Relaxed structures: F-43m ZnTe(110) on Pnma Ca2SiO4(100)

4 cells of ZnTe(110) on 3 of Ca2SiO4(100), with [1-10] along [01-1]; the film is strained by +2.1% and −4.0% in the plane and +0.6% along its normal. The learned potential PET-MAD placed the film on the substrate, for up to three pairs of terminations. DFT then relaxed up to 6 Å on each side of the interface, with the rest of the substrate held and the rest of the film rigid, and the same atoms of each slab alone.

The interface (48 Ca, 96 O, 24 Si, 36 Te and 36 Zn atoms), relaxed in r2SCAN+rVV10:
240
Lattice="5.0723 6.7451 0 -10.1446 6.7451 0 0 0 56" pbc="T T F"
Ca -2.782 5.062 7.502
Ca 2.29 5.062 7.502
Ca -2.782 11.807 7.502
O -3.54 3.062 7.862
O 1.532 3.062 7.862
O -8.616 7.059 7.86
O -3.544 7.059 7.86
O 1.528 7.059 7.86
O -3.54 9.807 7.862
Si -8.037 8.432 8.558
Si -2.964 8.432 8.558
Si 2.108 8.432 8.558
O -1.367 1.685 8.76
O -6.439 8.431 8.76
O -1.367 8.431 8.76
O -6.552 5.06 9.195
O -1.479 5.06 9.195
O 3.593 5.06 9.195
Ca -0.057 0.055 9.631
Ca -0.056 3.319 9.628
Ca -5.129 6.8 9.631
Ca -0.057 6.8 9.631
Ca -5.128 10.064 9.628
Ca -0.056 10.064 9.628
O -8.737 8.431 10.074
O -3.665 8.431 10.074
O 1.408 8.431 10.074
O -3.797 5.059 10.589
O 1.275 5.059 10.589
O -3.797 11.804 10.589
Si -7.254 5.059 10.717
Si -2.182 5.059 10.717
Si 2.891 5.059 10.717
O -1.531 3.753 11.45
O -6.603 10.498 11.45
O -1.531 10.498 11.45
O -6.604 6.364 11.452
O -1.532 6.364 11.452
O 3.541 6.364 11.452
Ca -2.501 1.687 12.021
Ca -7.573 8.432 12.021
Ca -2.501 8.432 12.021
Ca -5.019 5.059 12.719
Ca 0.053 5.059 12.719
Ca -5.019 11.804 12.719
O -4.044 3 13.349
O 1.028 3 13.349
O -9.117 7.117 13.349
O -4.044 7.117 13.349
O 1.028 7.117 13.349
O -4.044 9.745 13.349
O -1.26 1.686 14.13
Si 0.366 1.686 14.088
O -6.332 8.431 14.13
Si -4.707 8.431 14.088
O -1.26 8.431 14.13
Si 0.366 8.431 14.088
O -6.099 5.059 14.732
O -1.026 5.059 14.732
O -6.099 11.804 14.732
Ca -2.536 3.373 15.169
Ca 2.536 3.373 15.169
Ca -7.609 6.745 15.169
Ca -2.536 6.745 15.169
Ca 2.536 6.745 15.169
Ca -2.536 10.118 15.169
O 1.026 1.686 15.606
O -4.046 8.431 15.606
O 1.026 8.431 15.606
O -3.812 5.059 16.208
O 1.26 5.059 16.208
O -3.812 11.804 16.208
Si -5.438 5.059 16.25
Si -0.366 5.059 16.25
Si -5.438 11.804 16.25
O -1.028 3.745 16.989
O -6.1 6.373 16.989
O -1.028 6.373 16.989
O 4.044 6.373 16.989
O -6.1 10.49 16.989
O -1.028 10.49 16.989
Ca -0.053 1.686 17.619
Ca -5.126 8.431 17.619
Ca -0.053 8.431 17.619
Ca -2.59 5.059 18.306
Ca 2.483 5.059 18.306
Ca -2.59 11.804 18.306
O -3.564 3 18.936
O 1.508 3 18.936
O -8.636 7.117 18.936
O -3.564 7.117 18.936
O 1.508 7.117 18.936
O -3.564 9.745 18.936
O -1.276 1.686 19.717
Si -7.974 8.431 19.675
O -6.348 8.431 19.717
Si -2.902 8.431 19.675
O -1.276 8.431 19.717
Si 2.17 8.431 19.675
O -6.582 5.059 20.319
O -1.51 5.059 20.319
O 3.563 5.059 20.319
Ca 0 0 20.756
Ca -5.072 3.373 20.756
Ca 0 3.373 20.756
Ca -5.072 6.745 20.756
Ca 0 6.745 20.756
Ca -5.072 10.118 20.756
O -8.635 8.431 21.193
O -3.563 8.431 21.193
O 1.51 8.431 21.193
Si -7.243 5.059 21.837
O -3.796 5.059 21.795
Si -2.17 5.059 21.837
O 1.276 5.059 21.795
Si 2.902 5.059 21.837
O -3.796 11.804 21.795
O -1.508 3.745 22.576
O -6.581 6.373 22.576
O -1.508 6.373 22.576
O 3.564 6.373 22.576
O -6.581 10.49 22.576
O -1.508 10.49 22.576
Ca -2.483 1.686 23.206
Ca -7.555 8.431 23.206
Ca -2.483 8.431 23.206
Ca -5.002 5.027 23.882
Ca 0.055 5.079 23.91
Ca -5.041 11.82 23.874
O -4.057 2.99 24.522
O 1.035 3 24.471
O -9.128 7.127 24.472
O -4.08 7.111 24.5
O 1.037 7.135 24.533
O -4.087 9.73 24.506
Si 0.382 1.704 25.223
Si -4.744 8.41 25.235
O -1.234 1.694 25.313
O -6.362 8.415 25.305
O -1.27 8.433 25.344
Si 0.36 8.43 25.268
O -6.242 4.959 25.812
O -1.172 5.069 25.789
O -5.965 11.878 25.961
Ca -7.663 6.69 26.219
Ca 2.549 3.473 26.259
Ca -2.61 6.685 26.345
Ca -2.625 10.079 26.264
Ca -2.532 3.384 26.351
Ca 2.577 6.766 26.375
O 1.114 1.684 26.726
O -4.094 8.42 26.77
O 1.02 8.456 26.806
O 1.22 5.123 26.97
O -3.92 4.986 27.157
Si -5.502 5.034 27.289
Si -0.367 5.084 27.253
Si -5.462 11.83 27.543
O -3.792 11.749 27.581
O -0.829 3.679 27.95
O -6.135 6.387 27.95
O -0.966 6.44 27.965
O -6.156 10.47 28.099
O 4.164 6.492 28.189
O -1.132 10.505 28.157
Ca -5.45 8.467 28.536
Ca -0.031 1.736 28.587
Ca -0.222 8.369 28.604
Zn -2.559 11.555 29.132
Te 0.771 6.349 30.941
Te -7.131 6.706 30.85
Te -1.904 2.987 30.952
Te -3.836 9.635 30.953
Zn -4.657 7.233 31.549
Zn 0.389 3.924 31.647
Zn 3.023 7.28 31.667
Te -0.526 9.8 32.985
Zn -5.35 10.36 32.994
Zn -0.488 7.241 33.127
Te 2.168 2.947 33.225
Te -2.977 6.211 33.211
Zn -8.083 7.075 33.249
Zn -3.11 3.576 33.305
Te 4.666 6.208 33.275
Te 0.778 6.325 35.304
Te -4.224 9.653 35.312
Zn -1.649 10.363 35.261
Te -1.658 2.883 35.368
Zn 0.848 3.734 35.379
Te -6.769 6.249 35.356
Zn 3.31 7.028 35.399
Zn -4.254 7.06 35.361
Te 2.111 2.901 37.509
Zn -2.973 3.68 37.509
Te -2.961 6.274 37.509
Te 4.647 6.274 37.509
Zn -8.045 7.053 37.509
Zn -0.437 7.053 37.509
Te -0.425 9.646 37.509
Zn -5.509 10.425 37.509
Te -1.693 2.901 39.674
Zn 0.831 3.68 39.674
Te -6.765 6.274 39.674
Te 0.843 6.274 39.674
Zn -4.241 7.053 39.674
Zn 3.368 7.053 39.674
Te -4.229 9.646 39.674
Zn -1.705 10.425 39.674
Te 2.111 2.901 41.838
Zn -2.973 3.68 41.839
Te -2.961 6.274 41.838
Te 4.647 6.274 41.838
Zn -8.045 7.053 41.839
Zn -0.437 7.053 41.839
Te -0.425 9.646 41.838
Zn -5.509 10.425 41.839
Te -1.703 2.914 44.015
Zn 0.825 3.686 43.972
Te -6.776 6.286 44.015
Te 0.833 6.286 44.015
Zn -4.247 7.058 43.972
Zn 3.361 7.058 43.972
Te -4.239 9.659 44.015
Zn -1.711 10.431 43.972
Te 2.123 2.898 46.123
Te -2.949 6.271 46.123
Te 4.66 6.271 46.123
Te -0.413 9.643 46.123
Zn -2.946 3.669 46.246
Zn -8.018 7.042 46.246
Zn -0.41 7.042 46.246
Zn -5.482 10.414 46.246
Zn 0.439 3.939 47.769
Zn -4.633 7.312 47.769
Zn 2.975 7.312 47.769
Zn -2.097 10.684 47.769
Te -1.822 2.996 48.522
Te -6.894 6.369 48.522
Te 0.714 6.369 48.522
Te -4.358 9.741 48.522

The strained slab of F-43m ZnTe(110) alone (36 Te and 36 Zn atoms), relaxed in r2SCAN+rVV10:
72
Lattice="5.0723 6.7451 0 -10.1446 6.7451 0 0 0 30.72" pbc="T T F"
Te -1.833 2.986 6.512
Te -6.906 6.359 6.511
Te 0.703 6.359 6.512
Te -4.369 9.731 6.514
Zn 0.426 3.931 7.266
Zn -4.646 7.304 7.266
Zn 2.962 7.304 7.266
Zn -2.111 10.676 7.267
Zn -2.956 3.659 8.789
Zn -8.028 7.032 8.789
Zn -0.42 7.032 8.789
Zn -5.492 10.405 8.79
Te 2.113 2.889 8.912
Te -2.959 6.262 8.912
Te 4.649 6.261 8.911
Te -0.424 9.634 8.912
Te -1.714 2.901 11.017
Te -6.785 6.273 11.018
Te 0.823 6.274 11.018
Te -4.249 9.645 11.018
Zn 0.815 3.674 11.063
Zn -4.257 7.046 11.064
Zn 3.351 7.046 11.063
Zn -1.721 10.419 11.064
Te 2.106 2.887 13.197
Zn -2.978 3.666 13.197
Te -2.966 6.26 13.197
Te 4.642 6.26 13.197
Zn -8.05 7.039 13.197
Zn -0.442 7.039 13.197
Te -0.43 9.632 13.197
Zn -5.514 10.411 13.197
Te -1.698 2.887 15.361
Zn 0.826 3.666 15.362
Te -6.77 6.26 15.361
Te 0.838 6.26 15.361
Zn -4.246 7.039 15.362
Zn 3.362 7.039 15.362
Te -4.234 9.632 15.361
Zn -1.71 10.411 15.362
Te 2.106 2.887 17.526
Zn -2.978 3.666 17.526
Te -2.966 6.26 17.526
Te 4.642 6.26 17.526
Zn -8.05 7.039 17.526
Zn -0.442 7.039 17.526
Te -0.43 9.632 17.526
Zn -5.514 10.411 17.526
Te -1.709 2.9 19.703
Zn 0.82 3.672 19.66
Te -6.781 6.272 19.703
Te 0.828 6.272 19.703
Zn -4.253 7.044 19.66
Zn 3.356 7.044 19.66
Te -4.245 9.645 19.703
Zn -1.717 10.417 19.66
Te 2.118 2.884 21.811
Te -2.954 6.257 21.811
Te 4.654 6.257 21.811
Te -0.418 9.63 21.811
Zn -2.951 3.655 21.934
Zn -8.023 7.028 21.934
Zn -0.415 7.028 21.934
Zn -5.487 10.4 21.934
Zn 0.434 3.925 23.457
Zn -4.638 7.298 23.457
Zn 2.97 7.298 23.457
Zn -2.102 10.671 23.457
Te -1.827 2.982 24.209
Te -6.899 6.355 24.209
Te 0.709 6.355 24.209
Te -4.363 9.727 24.209
